Relaxed point defects in Ca2ZrO4 (Pbam)

Each is one defect in a periodic cell, named by the atoms that it adds and removes. Nearby atoms may have rearranged, and its site needn't be the most stable one. Unless it was free, the lattice is the bulk crystal's, which may come from another functional.

One O vacancy (Ca24O47Zr12), relaxed in r2SCAN:
83
Lattice="5.7163 -9.8525 0 0 19.7049 0 -11.4325 9.8525 9.8665" pbc="T T T"
O 4.172 -5.371 0
Ca 5.351 -3.151 0
Ca 2.508 -1.819 0
O 4.434 -0.453 0
Ca 3.26 1.798 0
Ca 0.387 3.144 0
O 4.177 4.502 0
O 1.562 5.376 0
Ca 5.348 6.714 0
Ca 2.489 8.079 0
O 4.461 9.425 0
O 1.336 10.28 0
Ca 3.255 11.639 0
Ca 0.392 13.011 0
O 1.56 15.22 0
Zr 2.868 -4.933 1.647
O 3.666 -3.021 1.649
O 0.8 -1.903 1.64
O 2.073 3.028 1.644
Zr 2.864 4.939 1.644
O 3.666 6.859 1.647
O 0.806 7.933 1.645
Zr 0.01 9.849 1.635
O -0.784 11.768 1.639
O 2.066 12.86 1.645
Zr -0.04 -0.02 1.698
O -0.794 1.907 1.653
O 1.552 -4.497 3.286
O -1.337 -0.429 3.326
O 1.292 0.437 3.312
Ca -2.483 1.783 3.305
Ca 0.384 3.141 3.289
O -1.543 4.484 3.292
O 1.555 5.369 3.29
Ca -0.381 6.701 3.288
Ca -3.238 8.086 3.28
O -1.309 9.416 3.268
O 1.314 10.283 3.287
Ca -2.489 11.61 3.267
Ca 0.376 13.003 3.287
O -1.539 14.359 3.288
Ca -0.377 16.543 3.297
Ca -3.246 17.915 3.299
O -0.802 1.916 4.948
O -3.655 3.011 4.94
Zr -2.856 4.924 4.935
O -2.063 6.842 4.926
O -4.928 7.934 4.93
Zr -0.005 9.853 4.907
O -0.802 11.769 4.918
O -3.655 12.863 4.926
Zr -2.856 14.777 4.932
O -2.063 16.694 4.941
O -4.928 17.786 4.936
Zr -5.721 9.853 4.959
O -7.053 19.276 6.541
Ca -2.489 1.758 6.599
Ca -5.332 3.141 6.577
O -4.162 5.369 6.577
Ca -6.097 6.701 6.578
Ca -3.246 8.062 6.567
O -7.026 9.416 6.599
O -4.403 10.283 6.58
Ca -2.483 11.635 6.562
Ca -5.34 13.003 6.58
O -7.256 14.359 6.578
O -4.164 15.208 6.58
Ca -6.093 16.543 6.569
Ca -3.238 17.939 6.586
O -4.425 20.142 6.554
O -7.26 24.189 6.574
O -7.767 6.831 8.217
O -4.911 7.933 8.222
Zr -5.706 9.849 8.232
O -6.5 11.768 8.228
O -9.36 12.881 8.222
Zr -8.568 14.791 8.223
O -7.767 16.711 8.219
O -4.917 17.802 8.226
Zr -5.756 19.684 8.169
O -6.51 21.612 8.214
O -9.366 22.712 8.221
Zr -8.565 24.624 8.219
